Relaxed crystal structures

Al2O3 (Cmcm), relaxed in r2SCAN:
{"group": "Cmcm", "cell": {"a": 2.648, "b": 8.848, "c": 6.977}, "sites": [["Al", "4a", 0, 0, 0], ["Al", "4c", 0, 0.2456, 0.25], ["O", "4c", 0, 0.893, 0.25], ["O", "8f", 0, 0.3656, 0.5782]]}

B2O3 (Cc), relaxed in r2SCAN:
{"group": "Cc", "cell": {"a": 4.499, "b": 7.93, "c": 8.172, "beta": 89.62}, "sites": [["B", "4a", 0.979, 0.3263, 0], ["B", "4a", 0.0209, 0.6612, -0.0005], ["B", "4a", 0.3426, 0.6741, 0.2574], ["B", "4a", 0.3317, 0.0097, 0.2532], ["O", "4a", 0.411, -0.0026, 0.9299], ["O", "4a", 0.7943, 0.7917, 0.9406], ["O", "4a", 0.7964, 0.203, 0.9369], ["O", "4a", 0.0372, 0.0449, 0.2199], ["O", "4a", 0.0375, 0.6381, 0.1798], ["O", "4a", 0.9335, 0.3413, 0.1809]]}
